Relaxed structures from a DFT study of these cases:
- (cyclopentadienyl)tris(dimethylamido)hafnium adsorbed on a full inhibitor layer of butyl(dimethylamino)dimethylsilane (bound by SiMe2(nBu)(NMe2) → SiC8H20N* + ½ H2; 1.3 per nm²) on bare Cu(111)
- the reaction HfCp(NMe2)3 → C11H22HfN3* + H* (by C-H scission; HfCp(NMe2)3 = (cyclopentadienyl)tris(dimethylamido)hafnium) at a full inhibitor layer of butyl(dimethylamino)dimethylsilane (bound by SiMe2(nBu)(NMe2) → SiC8H20N* + ½ H2; 1.3 per nm²) on bare Cu(111)
- the reaction HfCp(NMe2)3 → Hf(C5H5)(NMe2)2* + NMe2* (HfCp(NMe2)3 = (cyclopentadienyl)tris(dimethylamido)hafnium) at a full inhibitor layer of butyl(dimethylamino)dimethylsilane (bound by SiMe2(nBu)(NMe2) → SiC8H20N* + ½ H2; 1.3 per nm²) on bare Cu(111)
- the reaction [C8H20NSi]* + HfCp(NMe2)3 → NMe2* + [C8H20NSi]Hf(C5H5)(NMe2)2* (HfCp(NMe2)3 = (cyclopentadienyl)tris(dimethylamido)hafnium) at a full inhibitor layer of butyl(dimethylamino)dimethylsilane (bound by SiMe2(nBu)(NMe2) → SiC8H20N* + ½ H2; 1.3 per nm²) on bare Cu(111)
- (cyclopentadienyl)tris(dimethylamido)hafnium adsorbed on a full inhibitor layer of butyl(dimethylamino)dimethylsilane (bound by SiMe2(nBu)(NMe2) → SiC8H20N* + ½ H2; 1.3 per nm²), less one molecule per cell, on bare Cu(111)
- the reaction HfCp(NMe2)3 → C11H22HfN3* + H* (by C-H scission; HfCp(NMe2)3 = (cyclopentadienyl)tris(dimethylamido)hafnium) at a full inhibitor layer of butyl(dimethylamino)dimethylsilane (bound by SiMe2(nBu)(NMe2) → SiC8H20N* + ½ H2; 1.3 per nm²), less one molecule per cell, on bare Cu(111)
- the reaction HfCp(NMe2)3 → Hf(C5H5)(NMe2)2* + NMe2* (HfCp(NMe2)3 = (cyclopentadienyl)tris(dimethylamido)hafnium) at a full inhibitor layer of butyl(dimethylamino)dimethylsilane (bound by SiMe2(nBu)(NMe2) → SiC8H20N* + ½ H2; 1.3 per nm²), less one molecule per cell, on bare Cu(111)
- the reaction [C8H20NSi]* + HfCp(NMe2)3 → NMe2* + [C8H20NSi]Hf(C5H5)(NMe2)2* (HfCp(NMe2)3 = (cyclopentadienyl)tris(dimethylamido)hafnium) at a full inhibitor layer of butyl(dimethylamino)dimethylsilane (bound by SiMe2(nBu)(NMe2) → SiC8H20N* + ½ H2; 1.3 per nm²), less one molecule per cell, on bare Cu(111)

They can include metastable forms and reference structures, such as a clean host or a free molecule. Learned potentials proposed many of the starting structures, and made any amorphous part.

A slab (C27Cu108H63HfN5Si2), relaxed in r2SCAN+rVV10 with the first 54 atoms held:
206
Lattice="13.0813 0 0 -6.5407 11.3288 0 0 0 27.5" pbc="T T F"
Cu 2.907 0 6
Cu 7.267 0 6
Cu 11.628 0 6
Cu 0.727 1.259 6
Cu 5.087 1.259 6
Cu 9.448 1.259 6
Cu -1.454 2.518 6
Cu 2.907 2.518 6
Cu 7.267 2.518 6
Cu 0.727 3.776 6
Cu 5.087 3.776 6
Cu 9.448 3.776 6
Cu -1.454 5.035 6
Cu 2.907 5.035 6
Cu 7.267 5.035 6
Cu -3.634 6.294 6
Cu 0.727 6.294 6
Cu 5.087 6.294 6
Cu -1.454 7.553 6
Cu 2.907 7.553 6
Cu 7.267 7.553 6
Cu -3.634 8.811 6
Cu 0.727 8.811 6
Cu 5.087 8.811 6
Cu -5.814 10.07 6
Cu -1.453 10.07 6
Cu 2.907 10.07 6
Cu 1.454 0 8.055
Cu 5.814 0 8.055
Cu 10.174 0 8.055
Cu -0.727 1.259 8.055
Cu 3.634 1.259 8.055
Cu 7.994 1.259 8.055
Cu 1.454 2.518 8.055
Cu 5.814 2.518 8.055
Cu 10.174 2.518 8.055
Cu -0.727 3.776 8.055
Cu 3.634 3.776 8.055
Cu 7.994 3.776 8.055
Cu -2.907 5.035 8.055
Cu 1.454 5.035 8.055
Cu 5.814 5.035 8.055
Cu -0.727 6.294 8.055
Cu 3.634 6.294 8.055
Cu 7.994 6.294 8.055
Cu -2.907 7.553 8.055
Cu 1.454 7.553 8.055
Cu 5.814 7.553 8.055
Cu -5.087 8.811 8.055
Cu -0.727 8.811 8.055
Cu 3.634 8.811 8.055
Cu -2.907 10.07 8.055
Cu 1.454 10.07 8.055
Cu 5.814 10.07 8.055
Cu 2.179 1.243 10.102
Cu 10.893 1.246 10.079
Cu -0.006 2.508 10.079
Cu 4.365 2.484 10.115
Cu 8.715 2.506 10.074
Cu -2.167 3.793 10.124
Cu 2.178 3.77 10.081
Cu 6.535 3.763 10.074
Cu -0.012 5.03 10.096
Cu 4.354 5.026 10.083
Cu 8.725 5.04 10.128
Cu -2.206 6.277 10.137
Cu 2.157 6.284 10.117
Cu 6.527 6.281 10.088
Cu -0.005 7.536 10.081
Cu 4.358 7.543 10.092
Cu 8.72 7.511 10.12
Cu -2.173 8.795 10.114
Cu 2.183 8.8 10.077
Cu 6.537 8.802 10.084
Cu -4.362 10.069 10.097
Cu -0.01 10.083 10.136
Cu 4.358 10.06 10.088
Cu -2.194 11.319 10.083
Cu 2.141 11.318 10.132
Cu 6.532 11.319 10.09
Cu 6.518 1.226 10.16
Cu 0.71 1.235 12.124
Cu 9.465 1.256 12.098
Cu 2.878 2.531 12.116
Cu 7.261 2.532 12.094
Cu 11.632 2.497 12.101
Cu 0.736 3.727 12.099
Cu 9.441 3.745 12.098
Cu 5.074 3.758 12.104
Cu 2.909 5.02 12.125
Cu 7.226 5.018 12.107
Cu 5.069 6.276 12.136
Cu 2.909 7.538 12.131
Cu 7.22 7.541 12.112
Cu -1.441 7.552 12.129
Cu -3.678 8.777 12.08
Cu 0.756 8.812 12.072
Cu 5.078 8.797 12.139
Cu 2.928 10.047 12.108
Cu -1.484 10.053 12.133
Cu 7.246 10.053 12.125
Cu 5.08 11.314 12.128
Cu 5.03 1.214 12.229
Cu -1.426 5.037 12.223
Cu 0.744 6.262 12.166
Cu -3.667 11.323 12.164
Cu 7.295 0.018 12.346
Cu 9.402 6.26 12.339
C 4.406 0.033 13.898
C -0.782 6.17 13.889
H -0.89 7.267 14.058
H -2.002 10.268 14.064
H 3.389 0.224 14.286
H 0.226 5.956 14.283
H 10.436 3.231 14.447
H 6.06 3.08 14.485
N 7.238 0.112 14.591
N -3.597 6.237 14.61
H -4.557 8.123 14.572
H 1.806 9.645 14.551
H 9.299 0.565 14.696
H 11.709 1.143 14.67
H 8.232 1.971 14.735
H 3.563 2.809 14.668
H -0.123 3.278 14.712
H 7.398 5.932 14.735
H 8.361 4.456 14.787
H 4.588 5.056 14.801
H -2.806 8.197 14.761
H 0.07 9.422 14.76
H 1.119 1.115 14.91
H 2.099 4.796 14.942
H 4.646 10.015 14.899
H 6.44 8.404 14.993
C 0.918 10.053 15.041
Si 5.626 0.712 15.123
C 8.348 0.944 15.084
Si -2.021 5.534 15.12
C 8.322 5.493 15.124
C -3.701 7.64 15.051
C 5.605 2.57 15.347
C 10.921 3.681 15.326
H 3.55 8.75 15.446
C -0.8 3.01 15.539
C 4.177 3.092 15.539
C 12.188 1.491 15.597
H 5.353 7.148 15.586
C 0.463 0.823 15.739
C 4.114 4.606 15.685
H -6.174 11.064 15.729
C 2.689 5.124 15.806
H 2.655 6.217 15.829
C 4.23 9.54 15.806
C 6 7.979 15.911
H -3.819 7.709 16.14
H 1.06 9.998 16.129
H 8.402 0.939 16.184
H 6.217 2.829 16.222
H 10.265 3.472 16.183
H 8.281 5.514 16.225
H 3.65 10.287 16.348
H 11.528 1.186 16.419
H 3.704 2.619 16.409
H -0.325 3.385 16.454
H 6.814 7.567 16.512
H 4.711 4.916 16.551
N 5.269 8.988 16.639
H 0.95 1.111 16.675
H 2.2 4.743 16.709
C -1.592 6.223 16.818
H -1.399 7.298 16.802
H -1.451 10.241 16.801
C -1.251 11.315 16.825
H -4.947 9.65 16.993
H -0.684 5.735 17.182
H 4.411 0.472 17.256
H 6.125 0.159 17.511
H -2.381 6.032 17.553
H -4.126 10.886 17.95
C -4.619 9.905 18.001
H 3.484 6.724 18.222
H 8.924 0.213 18.325
H 6.089 6.097 18.272
H -3.849 9.178 18.312
Hf 5.454 9.214 18.649
H 2.455 9.8 18.607
H 10.847 1.595 18.733
N 7.345 9.925 18.915
C 5.567 6.688 19.01
C 4.189 7.014 18.987
C 2.807 10.766 18.982
N 4.251 10.83 18.996
C 11.246 0.816 19.402
H 12.334 0.875 19.368
H 2.37 10.92 19.982
C 3.914 7.802 20.125
C 6.139 7.267 20.166
C -5.309 10.277 20.253
H -4.855 11.279 20.274
H 10.913 1.068 20.421
H 2.956 8.214 20.4
H 7.176 7.202 20.459
H -4.562 9.571 20.651
C 5.12 7.961 20.854
H 6.926 10.294 20.946
H 5.231 8.511 21.777

A slab (C27Cu108H63HfN5Si2), relaxed in r2SCAN+rVV10 with the first 54 atoms held:
206
Lattice="13.0813 0 0 -6.5407 11.3288 0 0 0 27.5" pbc="T T F"
Cu 2.907 0 6
Cu 7.267 0 6
Cu 11.628 0 6
Cu 0.727 1.259 6
Cu 5.087 1.259 6
Cu 9.448 1.259 6
Cu -1.454 2.518 6
Cu 2.907 2.518 6
Cu 7.267 2.518 6
Cu 0.727 3.776 6
Cu 5.087 3.776 6
Cu 9.448 3.776 6
Cu -1.454 5.035 6
Cu 2.907 5.035 6
Cu 7.267 5.035 6
Cu -3.634 6.294 6
Cu 0.727 6.294 6
Cu 5.087 6.294 6
Cu -1.454 7.553 6
Cu 2.907 7.553 6
Cu 7.267 7.553 6
Cu -3.634 8.811 6
Cu 0.727 8.811 6
Cu 5.087 8.811 6
Cu -5.814 10.07 6
Cu -1.453 10.07 6
Cu 2.907 10.07 6
Cu 1.454 0 8.055
Cu 5.814 0 8.055
Cu 10.174 0 8.055
Cu -0.727 1.259 8.055
Cu 3.634 1.259 8.055
Cu 7.994 1.259 8.055
Cu 1.454 2.518 8.055
Cu 5.814 2.518 8.055
Cu 10.174 2.518 8.055
Cu -0.727 3.776 8.055
Cu 3.634 3.776 8.055
Cu 7.994 3.776 8.055
Cu -2.907 5.035 8.055
Cu 1.454 5.035 8.055
Cu 5.814 5.035 8.055
Cu -0.727 6.294 8.055
Cu 3.634 6.294 8.055
Cu 7.994 6.294 8.055
Cu -2.907 7.553 8.055
Cu 1.454 7.553 8.055
Cu 5.814 7.553 8.055
Cu -5.087 8.811 8.055
Cu -0.727 8.811 8.055
Cu 3.634 8.811 8.055
Cu -2.907 10.07 8.055
Cu 1.454 10.07 8.055
Cu 5.814 10.07 8.055
Cu 2.179 1.242 10.1
Cu 10.892 1.244 10.08
Cu -0.007 2.507 10.077
Cu 4.365 2.484 10.112
Cu 8.716 2.503 10.074
Cu -2.168 3.792 10.123
Cu 2.177 3.77 10.08
Cu 6.535 3.762 10.074
Cu -0.012 5.029 10.095
Cu 4.354 5.026 10.082
Cu 8.725 5.038 10.128
Cu -2.206 6.277 10.136
Cu 2.158 6.284 10.117
Cu 6.527 6.279 10.088
Cu -0.004 7.536 10.082
Cu 4.358 7.542 10.092
Cu 8.72 7.51 10.119
Cu -2.173 8.794 10.113
Cu 2.183 8.8 10.078
Cu 6.536 8.8 10.085
Cu -4.362 10.067 10.097
Cu -0.01 10.082 10.136
Cu 4.357 10.058 10.091
Cu -2.194 11.318 10.082
Cu 2.141 11.316 10.135
Cu 6.53 11.317 10.09
Cu 6.518 1.225 10.16
Cu 0.709 1.232 12.118
Cu 9.465 1.253 12.103
Cu 2.878 2.531 12.112
Cu 7.262 2.529 12.094
Cu 11.631 2.494 12.099
Cu 0.737 3.725 12.097
Cu 9.441 3.742 12.099
Cu 5.074 3.757 12.102
Cu 2.91 5.018 12.124
Cu 7.227 5.016 12.107
Cu 5.07 6.275 12.135
Cu 2.909 7.537 12.131
Cu 7.223 7.536 12.111
Cu -1.441 7.552 12.129
Cu -3.676 8.773 12.079
Cu 0.756 8.813 12.075
Cu 5.078 8.796 12.143
Cu 2.927 10.046 12.118
Cu 7.247 10.05 12.125
Cu -1.483 10.052 12.132
Cu 5.08 11.311 12.131
Cu 5.029 1.215 12.225
Cu -1.425 5.035 12.221
Cu 0.745 6.261 12.165
Cu -3.667 11.321 12.16
Cu 9.404 6.253 12.338
Cu 7.294 0.016 12.352
C 4.392 0.051 13.886
C -0.769 6.171 13.882
H -0.886 7.265 14.057
H -2.006 10.288 14.06
H 3.375 0.236 14.274
H 0.242 5.963 14.274
H 10.49 3.193 14.448
H 6.074 3.09 14.473
N 7.215 0.121 14.608
H -0.071 3.32 14.625
N -3.579 6.212 14.613
H -4.547 8.093 14.583
H 1.787 9.656 14.588
H 9.276 0.566 14.735
H 11.88 1.126 14.66
H 8.217 1.978 14.743
H 3.573 2.879 14.683
H -2.793 8.176 14.74
H 1.285 1.229 14.839
H 8.378 4.435 14.809
H 4.639 5.11 14.788
H 7.416 5.913 14.753
H 0.049 9.431 14.777
H 6.404 8.803 14.893
H 2.145 4.864 14.958
C -3.679 7.616 15.049
H 4.385 10.146 15.041
Si 5.601 0.735 15.121
C 8.322 0.955 15.106
Si -1.997 5.515 15.116
C 8.343 5.474 15.139
C 0.892 10.065 15.065
C 5.615 2.595 15.341
C -2.095 3.657 15.314
C -0.704 3.038 15.483
C 4.203 3.155 15.544
H 5.41 7.465 15.457
C -0.725 1.518 15.571
C 0.671 0.93 15.697
C 4.167 4.673 15.68
H 3.478 8.8 15.743
H -5.898 11.166 15.729
C 2.747 5.205 15.808
H 2.719 6.298 15.813
C 6.054 8.288 15.807
C 4.139 9.645 15.994
H -3.776 7.686 16.141
H 8.359 0.963 16.206
H 6.242 2.843 16.209
H 10.366 3.424 16.191
H 8.307 5.503 16.24
H 1.018 10.013 16.156
H 6.914 7.853 16.313
H 11.732 1.195 16.413
H 3.73 2.698 16.423
H -0.206 3.448 16.371
H 4.775 4.984 16.539
H 1.169 1.29 16.604
H 3.571 10.35 16.606
H 2.267 4.846 16.725
N 5.331 9.183 16.675
C 5.21 0.008 16.812
C -1.563 6.199 16.813
H -1.369 7.274 16.8
H -1.47 10.254 16.785
H 4.278 0.443 17.186
H -0.653 5.712 17.174
H -4.627 9.483 17.18
H 5.989 0.23 17.548
H -2.349 6.009 17.552
H 3.735 7.362 17.847
H 9.71 1.308 18.014
C -4.986 9.483 18.198
H -1.216 2.376 18.43
H 7.553 7.349 18.564
Hf 5.58 9.797 18.602
H 1.721 0.295 18.746
H 2.867 11.006 18.658
C 9.953 0.608 18.831
N 11.384 0.373 18.92
C 3.401 7.546 18.869
H 2.305 7.66 18.855
C 7.617 8.366 18.923
C -5.1 10.62 19.023
C 12.04 1.629 19.221
H 0.034 1.506 19.326
N 4.045 8.723 19.408
H 3.618 6.646 19.466
H 9.565 1.056 19.759
H 11.656 2.065 20.157
C 7.211 8.817 20.205
C -5.649 10.213 20.263
C 3.616 8.987 20.765
H 2.529 9.151 20.817
H 6.796 8.204 20.99
H -5.869 10.858 21.102
H 4.1 9.886 21.158
H 3.849 8.153 21.446

A slab (C16Cu108H40N2Si2), relaxed in r2SCAN+rVV10 with the first 54 atoms held:
168
Lattice="13.0813 0 0 -6.5407 11.3288 0 0 0 25" pbc="T T F"
Cu 2.907 0 6
Cu 7.267 0 6
Cu 11.628 0 6
Cu 0.727 1.259 6
Cu 5.087 1.259 6
Cu 9.448 1.259 6
Cu -1.454 2.518 6
Cu 2.907 2.518 6
Cu 7.267 2.518 6
Cu 0.727 3.776 6
Cu 5.087 3.776 6
Cu 9.448 3.776 6
Cu -1.454 5.035 6
Cu 2.907 5.035 6
Cu 7.267 5.035 6
Cu -3.634 6.294 6
Cu 0.727 6.294 6
Cu 5.087 6.294 6
Cu -1.454 7.553 6
Cu 2.907 7.553 6
Cu 7.267 7.553 6
Cu -3.634 8.811 6
Cu 0.727 8.811 6
Cu 5.087 8.811 6
Cu -5.814 10.07 6
Cu -1.453 10.07 6
Cu 2.907 10.07 6
Cu 1.454 0 8.056
Cu 5.814 0 8.056
Cu 10.174 0 8.056
Cu -0.727 1.259 8.056
Cu 3.634 1.259 8.056
Cu 7.994 1.259 8.056
Cu 1.454 2.518 8.056
Cu 5.814 2.518 8.056
Cu 10.174 2.518 8.056
Cu -0.727 3.776 8.056
Cu 3.634 3.776 8.056
Cu 7.994 3.776 8.056
Cu -2.907 5.035 8.056
Cu 1.454 5.035 8.056
Cu 5.814 5.035 8.056
Cu -0.727 6.294 8.056
Cu 3.634 6.294 8.056
Cu 7.994 6.294 8.056
Cu -2.907 7.553 8.056
Cu 1.454 7.553 8.056
Cu 5.814 7.553 8.056
Cu -5.087 8.811 8.056
Cu -0.727 8.811 8.056
Cu 3.634 8.811 8.056
Cu -2.907 10.07 8.056
Cu 1.454 10.07 8.056
Cu 5.814 10.07 8.056
Cu 2.178 1.243 10.1
Cu 10.893 1.246 10.08
Cu -0.007 2.508 10.079
Cu 4.365 2.48 10.115
Cu 8.716 2.503 10.074
Cu -2.169 3.794 10.124
Cu 2.176 3.769 10.081
Cu 6.534 3.76 10.073
Cu -0.016 5.029 10.099
Cu 4.352 5.024 10.083
Cu 8.723 5.039 10.127
Cu -2.21 6.279 10.137
Cu 2.157 6.283 10.114
Cu 6.525 6.28 10.086
Cu -0.009 7.536 10.083
Cu 4.357 7.543 10.09
Cu 8.718 7.511 10.119
Cu -2.173 8.795 10.118
Cu 2.182 8.8 10.077
Cu 6.535 8.802 10.083
Cu -4.364 10.066 10.094
Cu -0.009 10.081 10.137
Cu 4.358 10.059 10.088
Cu -2.194 11.317 10.083
Cu 2.143 11.316 10.136
Cu 6.53 11.319 10.089
Cu 6.521 1.222 10.159
Cu 0.708 1.235 12.122
Cu 9.47 1.258 12.104
Cu 2.878 2.526 12.114
Cu 7.262 2.524 12.094
Cu 11.631 2.501 12.103
Cu 0.732 3.731 12.101
Cu 9.438 3.744 12.098
Cu 5.069 3.752 12.102
Cu 2.904 5.017 12.125
Cu 7.217 5.012 12.101
Cu 5.066 6.273 12.133
Cu 2.909 7.534 12.129
Cu 7.213 7.541 12.108
Cu -1.45 7.55 12.136
Cu -3.681 8.779 12.078
Cu 0.757 8.808 12.071
Cu 5.077 8.795 12.141
Cu 2.935 10.042 12.112
Cu -1.48 10.055 12.137
Cu 7.244 10.053 12.124
Cu 5.08 11.314 12.13
Cu 5.043 1.207 12.228
Cu -1.44 5.047 12.228
Cu 0.742 6.265 12.159
Cu -3.669 11.322 12.153
Cu 9.377 6.258 12.341
Cu 7.318 0.007 12.358
C 4.483 0.014 13.893
C -0.871 6.245 13.887
H -1.006 7.343 14.048
H -1.932 10.245 14.057
H 3.468 0.208 14.28
H 0.144 6.061 14.279
H 6.18 3.027 14.475
H 10.489 3.242 14.474
N 7.323 0.065 14.622
H -0.089 3.437 14.644
N 9.374 6.208 14.617
H 8.221 7.979 14.625
H 1.948 9.631 14.632
H 9.383 0.508 14.742
H 3.681 2.811 14.658
H 8.359 4.356 14.745
H 7.311 5.778 14.735
H -3.12 8.243 14.744
H 0.209 9.354 14.745
H 11.932 1.206 14.752
H 8.325 1.923 14.76
H 4.724 5.053 14.773
H 1.34 1.405 14.901
H 2.237 4.824 14.917
Si 5.705 0.676 15.129
C 8.431 0.899 15.119
C 8.26 5.379 15.11
Si -2.095 5.587 15.124
C -3.937 7.593 15.069
C 1.02 10.009 15.074
C 5.714 2.536 15.343
C -2.117 3.728 15.339
C 4.297 3.092 15.526
C -0.705 3.158 15.514
C -0.674 1.64 15.644
C 4.251 4.609 15.662
H 0.757 0.009 15.81
C 0.743 1.1 15.769
C 2.828 5.133 15.787
H 2.8 6.225 15.833
H 8.474 0.902 16.219
H 6.332 2.792 16.215
H 10.349 3.478 16.214
H 8.217 5.369 16.21
H -4.022 7.651 16.163
H 1.103 9.951 16.167
H 3.815 2.634 16.399
H -0.215 3.608 16.387
H 11.799 1.33 16.502
H 4.854 4.922 16.523
H 1.238 1.485 16.665
H 2.336 4.738 16.681
C -1.689 6.315 16.81
H -1.551 7.397 16.774
H -1.354 10.189 16.78
C -1.235 11.274 16.815
H 4.363 0.363 17.177
H -0.756 5.88 17.177
H 6.074 0.176 17.559
H -2.465 6.099 17.551

A slab (C27Cu108H63HfN5Si2), relaxed in r2SCAN+rVV10 with the first 54 atoms held:
206
Lattice="13.0813 0 0 -6.5407 11.3288 0 0 0 27.5" pbc="T T F"
Cu 2.907 0 6
Cu 7.267 0 6
Cu 11.628 0 6
Cu 0.727 1.259 6
Cu 5.087 1.259 6
Cu 9.448 1.259 6
Cu -1.454 2.518 6
Cu 2.907 2.518 6
Cu 7.267 2.518 6
Cu 0.727 3.776 6
Cu 5.087 3.776 6
Cu 9.448 3.776 6
Cu -1.454 5.035 6
Cu 2.907 5.035 6
Cu 7.267 5.035 6
Cu -3.634 6.294 6
Cu 0.727 6.294 6
Cu 5.087 6.294 6
Cu -1.454 7.553 6
Cu 2.907 7.553 6
Cu 7.267 7.553 6
Cu -3.634 8.811 6
Cu 0.727 8.811 6
Cu 5.087 8.811 6
Cu -5.814 10.07 6
Cu -1.453 10.07 6
Cu 2.907 10.07 6
Cu 1.454 0 8.055
Cu 5.814 0 8.055
Cu 10.174 0 8.055
Cu -0.727 1.259 8.055
Cu 3.634 1.259 8.055
Cu 7.994 1.259 8.055
Cu 1.454 2.518 8.055
Cu 5.814 2.518 8.055
Cu 10.174 2.518 8.055
Cu -0.727 3.776 8.055
Cu 3.634 3.776 8.055
Cu 7.994 3.776 8.055
Cu -2.907 5.035 8.055
Cu 1.454 5.035 8.055
Cu 5.814 5.035 8.055
Cu -0.727 6.294 8.055
Cu 3.634 6.294 8.055
Cu 7.994 6.294 8.055
Cu -2.907 7.553 8.055
Cu 1.454 7.553 8.055
Cu 5.814 7.553 8.055
Cu -5.087 8.811 8.055
Cu -0.727 8.811 8.055
Cu 3.634 8.811 8.055
Cu -2.907 10.07 8.055
Cu 1.454 10.07 8.055
Cu 5.814 10.07 8.055
Cu 2.177 1.245 10.096
Cu 10.893 1.254 10.07
Cu -0.007 2.508 10.079
Cu 4.365 2.474 10.12
Cu 8.713 2.507 10.074
Cu -2.169 3.799 10.125
Cu 2.175 3.766 10.081
Cu 6.53 3.757 10.071
Cu -0.017 5.03 10.103
Cu 4.349 5.02 10.082
Cu 8.72 5.037 10.12
Cu -2.211 6.283 10.134
Cu 2.159 6.281 10.112
Cu 6.525 6.29 10.095
Cu -0.007 7.535 10.084
Cu 4.364 7.547 10.101
Cu 8.709 7.516 10.131
Cu -2.168 8.801 10.116
Cu 2.184 8.798 10.073
Cu 6.537 8.805 10.066
Cu -4.374 10.062 10.105
Cu -0.006 10.081 10.137
Cu 4.369 10.052 10.096
Cu -2.194 11.317 10.086
Cu 2.149 11.318 10.127
Cu 6.536 11.309 10.1
Cu 6.521 1.222 10.159
Cu 11.608 0.02 12.103
Cu 0.708 1.238 12.123
Cu 9.467 1.265 12.102
Cu -1.451 2.517 12.108
Cu 2.879 2.522 12.114
Cu 7.263 2.522 12.096
Cu 0.73 3.736 12.105
Cu 5.065 3.743 12.106
Cu 9.439 3.746 12.097
Cu 2.895 5.013 12.131
Cu 7.212 5.01 12.092
Cu 5.052 6.25 12.129
Cu 2.908 7.534 12.13
Cu 7.204 7.545 12.145
Cu -1.45 7.555 12.136
Cu -3.652 8.783 12.077
Cu 0.76 8.807 12.069
Cu 2.941 10.04 12.103
Cu -1.47 10.066 12.149
Cu -3.678 11.323 12.14
Cu -1.444 5.061 12.239
Cu 0.746 6.27 12.159
Cu 5.079 8.79 12.18
Cu 7.246 10.054 12.189
Cu 7.334 -0.001 12.335
Cu 5.051 1.201 12.251
Cu 9.367 6.254 12.307
H 6.531 8.809 13.151
C -0.926 6.301 13.908
C 4.586 0.023 13.953
H -1.086 7.399 14.051
H -1.881 10.246 14.088
H 3.571 0.254 14.316
H 0.096 6.144 14.294
H 6.33 2.972 14.49
H 10.623 3.222 14.537
H 5.118 10.049 14.523
N 9.309 6.133 14.628
H 8.04 7.819 14.619
H 1.985 9.539 14.584
N 7.427 0.005 14.669
H 9.496 0.397 14.748
H 3.84 2.695 14.742
H -0.008 3.748 14.654
H 8.43 4.214 14.729
H 4.743 4.959 14.67
H 7.283 5.553 14.68
H -0.713 1.398 14.755
H 8.477 1.833 14.792
H 1.677 2.084 14.778
H -3.328 8.201 14.803
H 0.25 9.315 14.777
H 4.808 7.455 14.903
H 2.293 4.581 15.012
C 8.56 0.806 15.148
C 8.248 5.227 15.087
Si -2.134 5.616 15.133
C -4.109 7.487 15.085
C 1.094 9.939 15.083
Si 5.832 0.642 15.177
C 5.864 9.859 15.294
C 5.886 2.503 15.381
C -2.029 3.765 15.39
H 6.689 10.55 15.397
C -0.556 3.383 15.536
C -0.279 1.891 15.637
C 4.468 3.04 15.575
C 4.36 4.557 15.62
H 1.499 0.594 15.679
C 1.222 1.65 15.673
H 3.662 8.512 15.749
C 2.916 5.001 15.809
H 2.794 6.085 15.762
C 4.604 7.968 15.854
H 8.624 0.809 16.249
H 6.522 2.773 16.235
H 8.169 5.217 16.187
H -4.243 7.511 16.176
N 5.707 8.884 16.158
H 1.223 9.853 16.172
H 10.482 3.47 16.281
H -0.108 3.892 16.4
H 5.011 4.956 16.409
H -0.785 1.469 16.517
H 1.682 2.124 16.545
H 4.025 2.618 16.487
H 4.501 7.221 16.639
H -4.308 9.995 16.581
H 2.514 4.653 16.766
C -1.788 6.383 16.825
H -1.761 7.475 16.789
H -1.234 10.174 16.856
C -1.091 11.258 16.882
H -0.812 6.048 17.185
H 3.894 10.542 17.235
H 4.526 0.366 17.27
H 6.243 0.145 17.605
H -2.533 6.08 17.569
C -4.607 9.911 17.616
H 0.679 0.397 17.934
Hf 6.3 8.74 18.216
H -3.611 8.029 18.254
C 3.662 10.431 18.295
C -5.413 10.829 18.333
H 7.128 4.918 18.432
H 2.613 10.114 18.379
H 4.752 5.275 18.541
C -4.245 8.867 18.497
H 10.279 0.098 18.76
H 8.252 6.241 18.754
N 6.216 6.784 18.792
N 4.547 9.472 18.924
C 7.282 5.829 19.027
H 4.111 6.866 18.979
C 4.938 6.174 19.143
C -5.559 10.343 19.655
C -4.84 9.126 19.754
H 7.321 5.522 20.083
H 4.924 5.867 20.199
C 4.245 9.315 20.333
H -6.129 10.813 20.442
H 3.231 8.917 20.483
H -4.757 8.504 20.633
H 4.942 8.616 20.808
H 4.307 10.271 20.875
